Relaxed structures from a DFT study of the gas-phase abstraction Nb((CH3)3CN)(N(CH3)2)3 + H → Nb(CH3C(CH2)(CH3)N)(N(CH3)2)3 + H2

They can include metastable forms and fragments. Learned potentials proposed many of the starting structures.

A free molecule (10 C, 26 H, 4 N and 1 Nb atoms, doublet), relaxed in ωB97X-D3(BJ):
41
pbc="F F F"
Nb 0.349 0.285 0.28
C -2.255 -2.203 -0.631
H -1.66 -3.119 -0.558
H -2.933 -1.961 0.194
C -1.825 -1.112 -1.573
C -3.004 -0.187 -1.911
H -3.803 -0.743 -2.428
H -2.665 0.635 -2.561
H -3.42 0.249 -0.99
C -1.224 -1.705 -2.856
H -1.974 -2.302 -3.399
H -0.371 -2.356 -2.61
H -0.866 -0.899 -3.515
N -0.805 -0.327 -0.899
C 2.522 -0.537 -1.801
H 1.62 -0.679 -2.411
H 3.168 0.206 -2.307
H 3.08 -1.494 -1.776
N 2.157 -0.104 -0.468
C 3.314 0.103 0.385
H 3.928 -0.816 0.461
H 3.97 0.913 0.009
H 3.005 0.365 1.411
C -0.302 -0.05 3.295
H -0.381 1.045 3.209
H 0.371 -0.277 4.146
H -1.306 -0.44 3.555
N 0.196 -0.622 2.061
C 0.308 -2.068 2.108
H 1.009 -2.393 2.902
H -0.669 -2.554 2.298
H 0.693 -2.456 1.15
C 0.957 2.959 1.273
H 0.48 3.511 2.105
H 1.702 2.28 1.724
H 1.51 3.691 0.652
N -0.02 2.215 0.498
C -1.012 3.064 -0.129
H -1.59 3.628 0.628
H -1.71 2.452 -0.715
H -0.542 3.804 -0.806

The reactants' complex (10 C, 28 H, 4 N and 1 Nb atoms, doublet), relaxed in ωB97X-D3(BJ):
43
pbc="F F F"
Nb 0.015 -0.152 0.291
C -0.737 1.897 -3.177
H -0.509 2.252 -4.195
H -0.857 2.772 -2.52
H -1.695 1.355 -3.2
C 0.381 0.983 -2.651
C 0.532 -0.247 -3.557
H -0.415 -0.807 -3.61
H 1.306 -0.918 -3.155
H 0.817 0.048 -4.581
C 1.71 1.751 -2.588
H 1.614 2.632 -1.933
H 2.016 2.095 -3.59
H 2.499 1.103 -2.178
N 0.024 0.55 -1.321
C -2.344 -1.762 -0.897
H -2.431 -2.858 -1.035
H -1.912 -1.331 -1.808
H -3.37 -1.363 -0.774
N -1.511 -1.446 0.251
C -2.086 -1.979 1.475
H -1.466 -1.728 2.348
H -3.1 -1.574 1.656
H -2.178 -3.083 1.432
C 1.155 -2.801 1.882
H 0.403 -3.196 1.186
H 2.157 -3.132 1.555
H 0.976 -3.224 2.889
N 1.072 -1.36 1.943
C 2.124 -0.774 2.743
H 2.08 0.321 2.686
H 2.005 -1.09 3.796
H 3.119 -1.113 2.404
C -0.139 2.832 1.09
H -1.139 3.289 1.231
H 0.133 2.919 0.031
H 0.581 3.427 1.686
N -0.129 1.438 1.499
C -0.519 1.301 2.892
H 0.177 1.842 3.564
H -1.532 1.711 3.071
H -0.528 0.245 3.2
H 1.7 -0.827 -0.033
